Relaxed structures: I41/amd BaCu2O2(100) on P42/mnm MnF2(101)

1 cell of BaCu2O2(100) on 2 of MnF2(101), with [010] along [10-1]; the film is strained by +2.7% and −3.5% in the plane and +1.3% along its normal. The learned potential PET-MAD placed the film on the substrate, for up to three pairs of terminations. DFT then relaxed up to 6 Å on each side of the interface, with the rest of the substrate held and the rest of the film rigid, and the same atoms of each slab alone.

The interface (14 Ba, 28 Cu, 56 F, 28 Mn and 28 O atoms), relaxed in r2SCAN+rVV10:
154
Lattice="0 5.8483 0 -9.6708 0 0 0 0 51.2" pbc="T T F"
F -8.723 1.115 6.768
F -3.887 1.115 6.768
F -8.201 4.039 6.768
F -3.366 4.039 6.768
Mn -7.253 2.33 7.594
Mn -2.418 2.33 7.594
Mn -4.835 5.254 7.594
Mn 0 5.254 7.594
F -6.305 0.621 8.421
F -1.47 0.621 8.421
F -5.784 3.545 8.421
F -0.948 3.545 8.421
F -8.201 2.189 9.488
F -3.366 2.189 9.488
F -8.723 5.113 9.488
F -3.887 5.113 9.488
Mn -7.253 0.48 10.314
Mn -2.418 0.48 10.314
Mn -4.835 3.404 10.314
Mn 0 3.404 10.314
F -5.784 1.695 11.141
F -0.948 1.695 11.141
F -6.305 4.619 11.141
F -1.47 4.619 11.141
F -8.201 0.338 12.207
F -3.366 0.338 12.207
F -8.723 3.262 12.207
F -3.887 3.262 12.207
Mn -4.835 1.553 13.034
Mn 0 1.553 13.034
Mn -7.253 4.478 13.034
Mn -2.418 4.478 13.034
F -6.305 2.768 13.861
F -1.47 2.768 13.861
F -5.784 5.693 13.861
F -0.948 5.693 13.861
F -8.723 1.412 14.928
F -3.887 1.412 14.928
F -8.201 4.336 14.928
F -3.366 4.336 14.928
Mn -7.253 2.627 15.754
Mn -2.418 2.627 15.754
Mn -4.835 5.551 15.754
Mn 0 5.551 15.754
F -6.305 0.918 16.581
F -1.47 0.918 16.581
F -5.784 3.842 16.581
F -0.948 3.842 16.581
F -8.201 2.486 17.647
F -3.366 2.486 17.647
F -8.723 5.41 17.647
F -3.887 5.41 17.647
Mn -7.253 0.777 18.474
Mn -2.418 0.777 18.474
Mn -4.835 3.701 18.474
Mn 0 3.701 18.474
F -5.784 1.992 19.301
F -0.948 1.992 19.301
F -6.305 4.916 19.301
F -1.47 4.916 19.301
F -8.233 0.631 20.352
F -3.302 0.666 20.441
F -8.784 3.547 20.395
F -3.897 3.628 20.397
Mn -7.284 4.738 21.136
Mn -0.079 1.832 21.196
Mn -4.79 1.924 21.218
Mn -2.378 4.744 21.263
F -5.746 0.131 21.823
F -0.828 0.025 21.984
F -6.35 3.049 22.012
F -1.575 2.995 22.097
F -8.742 1.732 23.047
F -8.073 4.746 23.096
F -3.921 1.724 23.207
F -3.281 4.71 23.295
Mn -4.957 5.794 23.673
Mn -9.57 0.002 23.895
Mn -7.389 2.949 23.98
Mn -2.396 2.891 24.207
F -1.464 1.103 24.49
F -6.255 1.25 24.522
F -5.71 4.117 24.511
F -0.885 4.242 24.621
O -7.96 2.89 25.995
Cu -7.003 5.764 26.086
O -2.857 2.894 26.245
Ba -2.676 5.671 26.394
Cu -8.901 1.4 26.454
Cu -8.9 4.371 26.474
Ba -5.33 2.784 26.745
O -5.21 5.756 26.851
O -0.165 5.819 27.029
Cu -1.827 2.826 27.771
Cu -6.25 5.79 28.361
O -0.767 2.804 29.276
Cu -4.148 1.368 29.529
O -5.248 2.837 29.548
Cu -4.163 4.317 29.52
O -7.606 0.033 29.595
Ba -7.83 2.856 29.576
O -3.056 5.764 29.563
Ba -0.521 5.783 29.555
Cu -1.774 2.885 30.806
Cu -6.527 5.741 31.031
Cu -8.849 1.372 32.391
O -7.775 2.833 32.392
Ba -5.221 2.816 32.389
O -2.685 3.019 32.393
Cu -8.852 4.3 32.392
O -5.352 5.573 32.392
Ba -2.816 5.767 32.389
O -0.261 5.765 32.391
Cu -1.601 2.832 33.833
Cu -6.434 5.755 33.836
O -7.521 0.095 35.277
Cu -4.017 1.375 35.276
O -0.517 2.649 35.275
Ba -7.651 2.843 35.273
O -5.097 2.841 35.275
Cu -4.013 4.296 35.275
Ba -0.386 5.74 35.273
O -2.94 5.758 35.276
Cu -1.599 2.831 36.72
Cu -6.436 5.756 36.717
Cu -8.849 1.372 38.159
O -7.775 2.833 38.16
Ba -5.221 2.816 38.157
O -2.685 3.019 38.16
Cu -8.852 4.3 38.16
O -5.352 5.573 38.159
Ba -2.816 5.767 38.157
O -0.261 5.765 38.159
Cu -1.601 2.832 39.601
Cu -6.434 5.755 39.604
Ba -7.706 2.868 41.029
Ba -0.411 5.78 41.045
O -7.481 0.027 41.055
Cu -4.06 1.371 41.124
O -0.613 2.695 41.114
O -5.154 2.831 41.134
Cu -4.073 4.306 41.129
O -2.967 5.761 41.098
Cu -6.106 5.794 42.29
Cu -1.813 2.865 42.495
O -7.912 2.887 43.729
O -0.332 5.808 43.757
Cu -8.968 1.434 43.907
O -2.915 3.079 43.893
Cu -8.988 4.32 43.906
Ba -5.356 2.818 44.011
Ba -2.788 5.694 44.023
O -5.359 5.78 44.025
Cu -7.179 5.777 44.437

The strained slab of I41/amd BaCu2O2(100) alone (14 Ba, 28 Cu and 28 O atoms), relaxed in r2SCAN+rVV10:
70
Lattice="0 5.8483 0 -9.6708 0 0 0 0 32" pbc="T T F"
Cu -7.221 5.777 6.915
Cu -9.018 1.433 7.349
Ba -5.401 2.819 7.302
O -2.962 3.046 7.34
Ba -2.838 5.699 7.287
O -5.403 5.779 7.253
Cu -9.036 4.322 7.354
O -7.973 2.885 7.511
O -0.366 5.809 7.456
Cu -1.828 2.869 8.721
Cu -6.114 5.786 9.017
Cu -4.086 1.367 10.142
O -0.646 2.738 10.12
O -5.179 2.827 10.139
Cu -4.101 4.303 10.139
O -7.515 5.834 10.233
O -2.995 5.758 10.166
Ba -0.428 5.781 10.233
Ba -7.741 2.856 10.263
Cu -1.669 2.864 11.611
Cu -6.477 5.727 11.698
Cu -8.856 1.372 13.105
O -7.782 2.833 13.106
Ba -5.228 2.816 13.103
O -2.692 3.019 13.107
Cu -8.86 4.3 13.106
O -5.359 5.573 13.106
Ba -2.823 5.767 13.103
O -0.268 5.765 13.105
Cu -1.608 2.831 14.547
Cu -6.441 5.755 14.55
O -7.528 0.095 15.991
Cu -4.024 1.375 15.99
O -0.524 2.649 15.989
Ba -7.658 2.843 15.987
O -5.104 2.841 15.989
Cu -4.021 4.296 15.989
Ba -0.393 5.74 15.987
O -2.947 5.757 15.99
Cu -1.606 2.831 17.434
Cu -6.443 5.756 17.431
Cu -8.856 1.372 18.873
O -7.782 2.833 18.874
Ba -5.228 2.816 18.87
O -2.692 3.019 18.874
Cu -8.86 4.3 18.874
O -5.359 5.573 18.873
Ba -2.823 5.767 18.871
O -0.268 5.765 18.873
Cu -1.608 2.831 20.315
Cu -6.441 5.755 20.318
Ba -7.713 2.867 21.743
O -7.489 0.027 21.769
Cu -4.067 1.371 21.838
O -0.62 2.695 21.828
O -5.161 2.831 21.848
Cu -4.08 4.306 21.843
O -2.974 5.761 21.812
Ba -0.418 5.78 21.759
Cu -6.113 5.794 23.004
Cu -1.82 2.865 23.209
O -7.92 2.886 24.443
O -0.339 5.808 24.471
Cu -8.976 1.434 24.621
O -2.922 3.079 24.607
Cu -8.995 4.32 24.619
Ba -5.363 2.818 24.725
Ba -2.795 5.694 24.736
O -5.366 5.78 24.739
Cu -7.186 5.777 25.151
